Relaxed point defects in VFeCo2 (P4/mmm)

Each is one defect in a periodic cell, named by the atoms that it adds and removes. Nearby atoms may have rearranged, and its site needn't be the most stable one. Unless it was free, the lattice is the bulk crystal's, which may come from another functional.

One V vacancy (Co32Fe16V15, net moment 50.2 μB), relaxed in r2SCAN:
63
Lattice="0 7.1624 -7.0233 7.1624 0 -7.0233 0 -7.1624 -7.0233" pbc="T T T"
Co 5.38 -3.581 -15.803
Co 3.582 -1.783 -15.803
Co 5.375 0 -15.809
Co 3.582 1.783 -15.803
Co 5.38 3.581 -15.803
Co 1.74 0 -15.74
Fe 5.376 -1.787 -14.047
V 3.615 0 -14.047
Fe 5.376 1.787 -14.047
Co 1.74 0 -12.353
Co 5.38 -3.581 -12.29
Co 3.582 -1.783 -12.29
Co 5.375 0 -12.284
Co 3.582 1.783 -12.29
Co 5.38 3.581 -12.29
Fe 5.372 -5.372 -10.535
V 3.581 -3.581 -10.535
Fe 1.79 -1.79 -10.535
Fe 5.372 -1.79 -10.535
V 0 0 -10.511
V 3.581 0 -10.535
Fe 1.79 1.79 -10.535
Fe 5.372 1.79 -10.535
V 3.581 3.581 -10.535
Fe 5.372 5.372 -10.535
Co 1.783 -3.581 -8.78
Co 0 -1.787 -8.786
Co 3.581 -1.783 -8.78
Co 1.787 0 -8.786
Co 0 1.787 -8.786
Co 3.581 1.783 -8.78
Co 1.783 3.581 -8.78
Co 0 -5.422 -8.717
Co 5.422 0 -8.717
Co 0 5.422 -8.717
Fe 1.787 -5.375 -7.023
V 3.581 -3.581 -7.023
V 0 -3.547 -7.023
Fe 1.787 -1.787 -7.023
Fe 5.375 -1.787 -7.023
V 0 0 -7.023
V 3.547 0 -7.023
Fe 1.787 1.787 -7.023
Fe 5.375 1.787 -7.023
V 0 3.547 -7.023
V 3.581 3.581 -7.023
Fe 1.787 5.375 -7.023
Co 0 -5.422 -5.33
Co 1.783 -3.581 -5.267
Co 0 -1.787 -5.261
Co 3.581 -1.783 -5.267
Co 1.787 0 -5.261
Co 5.422 0 -5.33
Co 0 1.787 -5.261
Co 3.581 1.783 -5.267
Co 1.783 3.581 -5.267
Co 0 5.422 -5.33
V 0 -3.581 -3.512
Fe 1.79 -1.79 -3.512
V 0 0 -3.536
V 3.581 0 -3.512
Fe 1.79 1.79 -3.512
V 0 3.581 -3.512

One Fe vacancy (Co32Fe15V16, net moment 43.3 μB), relaxed in r2SCAN:
63
Lattice="0 7.1624 -7.0233 7.1624 0 -7.0233 0 -7.1624 -7.0233" pbc="T T T"
V 7.143 -0.019 -17.507
V 7.143 3.601 -17.507
Co 5.398 -3.591 -15.779
Co 3.572 -1.765 -15.779
Co 5.346 0.009 -15.779
Co 7.16 1.791 -15.794
Co 5.346 3.572 -15.779
Fe 5.386 -5.372 -14.047
Fe 1.791 -1.777 -14.047
Fe 5.372 -1.791 -14.047
V 3.463 0.118 -14.047
Fe 5.358 1.791 -14.047
Co 5.398 -7.153 -12.315
Co 5.398 -3.591 -12.315
Co 0.009 -1.765 -12.315
Co 3.572 -1.765 -12.315
Co 1.791 0.03 -12.267
Co 5.346 0.009 -12.315
Co 0.03 1.791 -12.267
Co 3.552 1.791 -12.267
Co 7.16 1.791 -12.299
Co 1.791 3.552 -12.267
Co 5.346 3.572 -12.315
V 3.601 -3.562 -10.586
V 7.143 -0.019 -10.586
V 7.143 3.601 -10.586
Fe 5.372 -5.372 -10.535
Fe 1.791 -1.791 -10.535
Fe 5.372 -1.791 -10.535
V 3.601 -0.019 -10.483
Fe 1.791 1.791 -10.503
Fe 5.372 1.791 -10.535
V 3.601 3.601 -10.483
Fe 5.372 5.372 -10.535
Co 1.791 -7.133 -8.803
Co 0.03 -5.372 -8.803
Co 3.552 -5.372 -8.803
Co 1.791 -3.611 -8.803
Co 0.009 -1.817 -8.755
Co 3.572 -1.817 -8.755
Co 1.791 -0.002 -8.771
Co 5.398 0.009 -8.755
Co 3.583 1.791 -8.771
Co 1.791 3.583 -8.771
Co 0.009 5.398 -8.755
V 0.118 -7.044 -7.023
V 0.118 -3.7 -7.023
V 3.463 -3.7 -7.023
Fe 1.791 -1.805 -7.023
Fe 5.372 -1.791 -7.023
V 0.005 0.005 -7.023
V 3.577 0.005 -7.023
Fe 1.791 1.791 -7.023
V 0.005 3.577 -7.023
V 3.577 3.577 -7.023
Co 0.009 -1.817 -5.291
Co 3.572 -1.817 -5.291
Co 1.791 -0.002 -5.276
Co 3.583 1.791 -5.276
Co 1.791 3.583 -5.276
V 3.601 -0.019 -3.563
Fe 1.791 -1.791 -3.512
Fe 1.791 1.791 -3.543

One Co vacancy (Co31Fe16V16, net moment 44.3 μB), relaxed in r2SCAN:
63
Lattice="0 7.1624 -7.0233 7.1624 0 -7.0233 0 -7.1624 -7.0233" pbc="T T T"
Fe 5.377 -1.795 -17.553
Co 5.389 -3.583 -15.777
Co 1.773 0.001 -15.777
Co 5.389 0.001 -15.828
Fe 5.377 -1.786 -14.051
V 3.609 -0.002 -14.066
Fe 5.384 1.791 -14.061
V 3.609 3.583 -14.066
Fe 5.377 5.368 -14.051
V 0 0.037 -13.965
Fe 1.817 1.791 -14.021
Co 1.794 -3.582 -12.291
Co 5.34 -3.576 -12.291
Co 3.581 -1.791 -12.291
Co 1.823 -0.005 -12.291
Co 5.369 0.001 -12.291
Co 3.589 1.791 -12.291
Co 1.823 3.586 -12.291
Co 5.369 3.58 -12.291
Fe 5.346 -5.372 -10.56
V 0 0.037 -10.616
Fe 1.817 1.791 -10.56
Fe 1.778 -5.372 -10.52
V 3.553 -3.58 -10.516
Fe 1.785 -1.795 -10.53
Fe 5.377 -1.786 -10.53
V 3.609 -0.002 -10.516
Fe 5.384 1.791 -10.52
V 3.609 3.583 -10.516
Co 3.581 -5.372 -8.779
Co 1.773 -3.583 -8.754
Co 5.389 -3.583 -8.805
Co 0 -1.791 -8.779
Co 3.581 -1.791 -8.779
Co 1.773 0.001 -8.805
Co 5.389 0.001 -8.754
Co 0 1.791 -8.84
Co 3.581 1.791 -8.779
Co 1.773 3.58 -8.805
Co 3.581 5.372 -8.779
Co 0 -5.372 -8.718
Fe 1.785 -1.786 -7.028
V 0 0.011 -7.034
V 3.553 -0.002 -7.043
Fe 1.778 1.791 -7.038
Fe 5.346 1.791 -6.998
V 0 3.57 -7.034
V 3.553 3.583 -7.043
Fe 1.785 5.368 -7.028
V 0 -3.618 -6.942
Co 0 -1.771 -5.267
Co 3.581 -1.791 -5.267
Co 1.794 0.001 -5.267
Co 5.34 -0.005 -5.267
Co 0 1.791 -5.267
Co 3.573 1.791 -5.267
Co 0 5.352 -5.267
V 0 -3.618 -3.593
Fe 1.785 -1.786 -3.507
V 0 0.011 -3.501
V 3.553 -0.002 -3.492
V 0 3.57 -3.501
Co 0 -1.791 -1.756
